Relaxed structures from a DFT study of the aqueous cleavage of the Hf-O bond of Hf(OH)3-OHf(OH)3 (a cluster model of HfO2) by HCl; 3 further explicit waters, its parts already together

They can include metastable forms and fragments. Learned potentials proposed many of the starting structures.

The reactants' complex (1 Cl, 13 H, 2 Hf and 10 O atoms, singlet), relaxed in B3LYP-D4 in a continuum of water:
26
pbc="F F F"
O -1.138 2.328 -1.973
Hf -0.362 1.709 -0.231
O -0.377 3.471 0.729
O 0.116 0.91 1.853
O -0.461 -0.424 -0.599
Hf 0.8 -2.11 -0.144
O -0.737 -3.313 -0.591
O 0.768 -1.638 1.812
O 2.215 -3.475 -0.235
Cl -3.443 -1.357 -0.762
O -2.509 1.294 0.497
O 2.143 -0.828 -1.343
O 1.579 1.616 -0.874
H -2.067 2.513 -2.166
H -0.261 3.661 1.669
H 0.633 1.446 2.471
H -1.638 -2.94 -0.649
H 1.381 -2.015 2.46
H 3.026 -3.901 -0.53
H 0.407 -0.046 1.949
H -2.939 0.473 0.133
H -3.149 2.015 0.375
H 3.091 -1.031 -1.328
H -1.381 -0.735 -0.778
H 2.281 2.196 -0.547
H 2.021 0.181 -1.199

The products' complex (1 Cl, 13 H, 2 Hf and 10 O atoms, singlet), relaxed in B3LYP-D4 in a continuum of water:
26
pbc="F F F"
O 1.818 0.929 -0.821
Hf 2.314 -0.826 0.115
O 3.306 -1.631 -1.365
O 1.132 0.055 1.81
O 0.784 -2.187 0.212
Hf -2.437 0.736 -0.039
O -3.187 0.798 -1.906
O -1.308 -1.039 -0.869
O -3.178 2.503 0.535
Cl -4.319 -0.707 0.811
O 3.797 -0.8 1.483
O -1.392 0.175 1.687
O -0.577 1.819 -0.578
H 2.164 1.101 -1.708
H 3.786 -2.032 -2.095
H 0.098 0.118 1.763
H -3.256 0.168 -2.633
H -0.521 -1.504 -0.439
H -2.968 2.989 1.345
H 1.453 0.881 2.202
H 0.913 -3.054 -0.201
H 4.698 -1.049 1.232
H -1.241 -1.172 -1.826
H -1.748 -0.48 2.304
H -0.508 2.755 -0.338
H 0.373 1.451 -0.68

An intermediate (1 Cl, 13 H, 2 Hf and 10 O atoms, singlet), relaxed in B3LYP-D4 in a continuum of water:
26
pbc="F F F"
O -1.15 2.372 -1.901
Hf -0.293 1.871 -0.147
O -0.181 3.692 0.603
O 0.362 1.01 1.85
O -0.784 -0.206 -0.52
Hf 0.188 -2.166 -0.33
O 0.566 -1.518 1.594
O -1.486 -3.187 0.088
O 1.457 -3.734 -0.286
Cl -0.257 -2.354 -2.863
O -2.362 1.771 0.892
O 2.036 -0.983 -0.983
O 1.629 1.569 -0.774
H -1.349 1.745 -2.61
H -0.348 4.422 1.207
H 0.461 -0.01 1.833
H 1.268 -1.939 2.111
H -2.017 -3.756 -0.484
H 2.409 -3.705 -0.449
H -0.181 1.231 2.622
H -2.527 2.384 1.627
H -2.67 0.899 1.19
H 2.452 -1.196 -1.832
H -1.539 -0.274 -1.125
H 2.375 2.037 -0.373
H 1.939 0.026 -0.942
